Relaxed crystal structures

Tm3Co11B4 (P6/mmm), relaxed in r2SCAN:
{"group": "P6/mmm", "cell": {"a": 4.98, "c": 9.672}, "sites": [["Tm", "1a", 0, 0, 0], ["Tm", "2e", 0, 0, 0.3447], ["Co", "2c", "1/3", "2/3", 0], ["Co", "3g", 0.5, 0, 0.5], ["Co", "6i", 0.5, 0, 0.1992], ["B", "4h", "1/3", "2/3", 0.3519]]}

Co23B6 (Fm-3m), relaxed in r2SCAN:
{"group": "Fm-3m", "cell": {"a": 10.373}, "sites": [["Co", "4a", 0, 0, 0], ["Co", "8c", 0.25, 0.25, 0.25], ["Co", "32f", 0.3798, 0.3798, 0.3798], ["Co", "48h", 0, 0.1706, 0.1706], ["B", "24e", 0.2759, 0, 0]]}

Co20Ga3B6 (Fm-3m), relaxed in r2SCAN:
{"group": "Fm-3m", "cell": {"a": 10.417}, "sites": [["Ga", "4a", 0, 0, 0], ["Ga", "8c", 0.25, 0.25, 0.25], ["Co", "32f", 0.3818, 0.3818, 0.3818], ["Co", "48h", 0, 0.1714, 0.1714], ["B", "24e", 0.2789, 0, 0]]}

Co15Ir8B6 (Fm-3m), relaxed in r2SCAN:
{"group": "Fm-3m", "cell": {"a": 10.844}, "sites": [["Co", "4a", 0, 0, 0], ["Co", "8c", 0.25, 0.25, 0.25], ["Ir", "32f", 0.3761, 0.3761, 0.3761], ["Co", "48h", 0, 0.165, 0.165], ["B", "24e", 0.2709, 0, 0]]}

Co15Ni8B6 (Fm-3m), relaxed in r2SCAN:
{"group": "Fm-3m", "cell": {"a": 10.371}, "sites": [["Co", "4a", 0, 0, 0], ["Co", "8c", 0.25, 0.25, 0.25], ["Ni", "32f", 0.3823, 0.3823, 0.3823], ["Co", "48h", 0, 0.1694, 0.1694], ["B", "24e", 0.2753, 0, 0]]}

Co11Ni12B6 (Fm-3m), relaxed in r2SCAN:
{"group": "Fm-3m", "cell": {"a": 10.352}, "sites": [["Co", "4a", 0, 0, 0], ["Co", "8c", 0.25, 0.25, 0.25], ["Co", "32f", 0.3798, 0.3798, 0.3798], ["Ni", "48h", 0, 0.1693, 0.1693], ["B", "24e", 0.2758, 0, 0]]}

Fe8Co15B6 (Fm-3m), relaxed in r2SCAN:
{"group": "Fm-3m", "cell": {"a": 10.484}, "sites": [["Co", "4a", 0, 0, 0], ["Co", "8c", 0.25, 0.25, 0.25], ["Fe", "32f", 0.3813, 0.3813, 0.3813], ["Co", "48h", 0, 0.1697, 0.1697], ["B", "24e", 0.2687, 0, 0]]}
